Relaxed structures from a DFT study of CH2CHCCHCHCHC adsorbed on Rh(111)

They can include metastable forms and reference structures, such as a clean host or a free molecule. Learned potentials proposed many of the starting structures, and made any amorphous part.

A slab (C7H6Rh64), relaxed in rev-vdW-DF2 with the first 32 atoms held:
77
Lattice="10.7803 0 0 -5.3901 9.336 0 0 0 22.5" pbc="T T F"
Rh 0 1.556 6
Rh 2.695 1.556 6
Rh 5.39 1.556 6
Rh 8.085 1.556 6
Rh -1.347 3.89 6
Rh 1.347 3.89 6
Rh 4.043 3.89 6
Rh 6.738 3.89 6
Rh -2.695 6.224 6
Rh 0 6.224 6
Rh 2.695 6.224 6
Rh 5.39 6.224 6
Rh -4.043 8.558 6
Rh -1.348 8.558 6
Rh 1.348 8.558 6
Rh 4.043 8.558 6
Rh 1.347 0.778 8.2
Rh 4.043 0.778 8.2
Rh 6.738 0.778 8.2
Rh 9.433 0.778 8.2
Rh 0 3.112 8.2
Rh 2.695 3.112 8.2
Rh 5.39 3.112 8.2
Rh 8.085 3.112 8.2
Rh -1.347 5.446 8.2
Rh 1.347 5.446 8.2
Rh 4.043 5.446 8.2
Rh 6.738 5.446 8.2
Rh -2.695 7.78 8.2
Rh 0 7.78 8.2
Rh 2.695 7.78 8.2
Rh 5.39 7.78 8.2
Rh 2.696 0.014 10.359
Rh 6.73 2.332 10.36
Rh 9.427 2.331 10.358
Rh 1.347 2.368 10.398
Rh 4.038 2.36 10.397
Rh 0.01 4.67 10.372
Rh 2.688 4.68 10.381
Rh 5.381 4.674 10.368
Rh 8.084 4.668 10.359
Rh -1.34 7.003 10.361
Rh 1.356 7.007 10.354
Rh 4.036 6.991 10.391
Rh 6.729 7.001 10.364
Rh 0.005 9.332 10.376
Rh 2.692 9.317 10.372
Rh 5.38 9.334 10.358
Rh -0.02 1.539 12.524
Rh 2.688 1.545 12.529
Rh 5.393 1.538 12.539
Rh 8.067 1.526 12.534
Rh -1.395 3.853 12.517
Rh 6.764 3.859 12.516
Rh -2.701 6.234 12.513
Rh -0.079 6.201 12.533
Rh -4.047 8.568 12.518
Rh -1.395 8.582 12.521
Rh 4.071 8.579 12.532
Rh 5.456 6.227 12.595
Rh 1.265 3.833 12.722
Rh 4.089 3.879 12.654
Rh 2.757 6.207 12.708
Rh 1.328 8.564 12.669
C 1.316 6.97 13.819
C 3.153 4.911 14.236
C 0.452 6.17 14.626
C 2.016 4.157 14.718
C 4.489 4.762 14.706
C 5.414 5.891 14.668
C 0.728 4.75 14.822
H 4.981 6.844 15.01
H 6.401 5.699 15.105
H -0.339 6.621 15.233
H 2.2 3.232 15.278
H 4.735 3.895 15.338
H -0.045 4.178 15.342

A slab (C7H6Rh64), relaxed in rev-vdW-DF2 with the first 32 atoms held:
77
Lattice="10.7803 0 0 -5.3901 9.336 0 0 0 22.5" pbc="T T F"
Rh 0 1.556 6
Rh 2.695 1.556 6
Rh 5.39 1.556 6
Rh 8.085 1.556 6
Rh -1.347 3.89 6
Rh 1.347 3.89 6
Rh 4.043 3.89 6
Rh 6.738 3.89 6
Rh -2.695 6.224 6
Rh 0 6.224 6
Rh 2.695 6.224 6
Rh 5.39 6.224 6
Rh -4.043 8.558 6
Rh -1.348 8.558 6
Rh 1.348 8.558 6
Rh 4.043 8.558 6
Rh 1.347 0.778 8.2
Rh 4.043 0.778 8.2
Rh 6.738 0.778 8.2
Rh 9.433 0.778 8.2
Rh 0 3.112 8.2
Rh 2.695 3.112 8.2
Rh 5.39 3.112 8.2
Rh 8.085 3.112 8.2
Rh -1.347 5.446 8.2
Rh 1.347 5.446 8.2
Rh 4.043 5.446 8.2
Rh 6.738 5.446 8.2
Rh -2.695 7.78 8.2
Rh 0 7.78 8.2
Rh 2.695 7.78 8.2
Rh 5.39 7.78 8.2
Rh 4.041 7.01 10.346
Rh 2.689 0.005 10.357
Rh 5.388 0.008 10.361
Rh 1.341 2.338 10.361
Rh 6.73 2.341 10.364
Rh 9.422 2.338 10.364
Rh 4.039 2.372 10.4
Rh -0.001 4.672 10.363
Rh 2.708 4.668 10.381
Rh 5.383 4.679 10.359
Rh 8.07 4.676 10.373
Rh -1.369 6.991 10.394
Rh 1.351 7 10.371
Rh 6.736 7.003 10.376
Rh 2.698 9.329 10.374
Rh 5.387 9.321 10.373
Rh -0.024 1.546 12.533
Rh 2.68 1.563 12.528
Rh 5.386 1.551 12.526
Rh 8.079 1.558 12.534
Rh -1.329 3.872 12.522
Rh 1.308 3.861 12.53
Rh -0.007 6.229 12.53
Rh 2.625 6.2 12.548
Rh -4.018 8.608 12.521
Rh -1.345 8.583 12.519
Rh 1.304 8.588 12.524
Rh 6.741 3.895 12.563
Rh 5.45 6.225 12.627
Rh -2.634 6.246 12.731
Rh 4.022 8.575 12.667
Rh 4.002 3.848 12.784
C 4.039 6.969 13.8
C 6.081 5.056 14.157
C 3.267 6.109 14.633
C 5.015 4.234 14.702
C 7.399 5.374 14.684
C 3.67 4.713 14.829
C -2.891 6.704 14.809
H -3.609 7.527 14.896
H 7.982 4.56 15.139
H 5.283 3.337 15.275
H 2.477 6.503 15.281
H -1.943 6.855 15.331
H 2.984 4.098 15.418

A slab (C7H6Rh64), relaxed in rev-vdW-DF2 with the first 32 atoms held:
77
Lattice="10.7803 0 0 -5.3901 9.336 0 0 0 22.5" pbc="T T F"
Rh 0 1.556 6
Rh 2.695 1.556 6
Rh 5.39 1.556 6
Rh 8.085 1.556 6
Rh -1.347 3.89 6
Rh 1.347 3.89 6
Rh 4.043 3.89 6
Rh 6.738 3.89 6
Rh -2.695 6.224 6
Rh 0 6.224 6
Rh 2.695 6.224 6
Rh 5.39 6.224 6
Rh -4.043 8.558 6
Rh -1.348 8.558 6
Rh 1.348 8.558 6
Rh 4.043 8.558 6
Rh 1.347 0.778 8.2
Rh 4.043 0.778 8.2
Rh 6.738 0.778 8.2
Rh 9.433 0.778 8.2
Rh 0 3.112 8.2
Rh 2.695 3.112 8.2
Rh 5.39 3.112 8.2
Rh 8.085 3.112 8.2
Rh -1.347 5.446 8.2
Rh 1.347 5.446 8.2
Rh 4.043 5.446 8.2
Rh 6.738 5.446 8.2
Rh -2.695 7.78 8.2
Rh 0 7.78 8.2
Rh 2.695 7.78 8.2
Rh 5.39 7.78 8.2
Rh 2.694 0.007 10.363
Rh 5.381 0.012 10.375
Rh 8.072 0.007 10.363
Rh 1.344 2.337 10.362
Rh 6.733 2.337 10.376
Rh 9.408 2.333 10.372
Rh 4.058 2.352 10.402
Rh -0.015 4.664 10.365
Rh 2.704 4.657 10.379
Rh 5.388 4.659 10.368
Rh 8.07 4.669 10.39
Rh -1.364 7.003 10.37
Rh 1.339 7.002 10.363
Rh 4.032 7.001 10.361
Rh 6.731 6.995 10.367
Rh 5.382 9.334 10.354
Rh 0.006 1.552 12.518
Rh 2.673 1.552 12.524
Rh -1.31 3.862 12.533
Rh 1.324 3.893 12.531
Rh -0.042 6.217 12.534
Rh 2.64 6.241 12.515
Rh 1.323 8.519 12.511
Rh -4.047 8.6 12.523
Rh -1.377 8.55 12.526
Rh 4.038 8.556 12.513
Rh 5.418 1.524 12.638
Rh 8.126 1.502 12.608
Rh 5.325 6.279 12.559
Rh 6.774 3.838 12.737
Rh 3.964 3.932 12.706
Rh -2.693 6.216 12.681
C 6.704 5.465 13.855
C 5.804 2.855 14.243
C 5.575 5.821 14.649
C 7.744 1.327 14.666
C 6.308 1.6 14.695
C 4.589 3.471 14.726
C 4.472 4.884 14.834
H 8.37 2.152 15.037
H 8.038 0.358 15.088
H 5.661 0.967 15.323
H 3.869 2.853 15.277
H 3.589 5.274 15.346
H 5.57 6.732 15.255
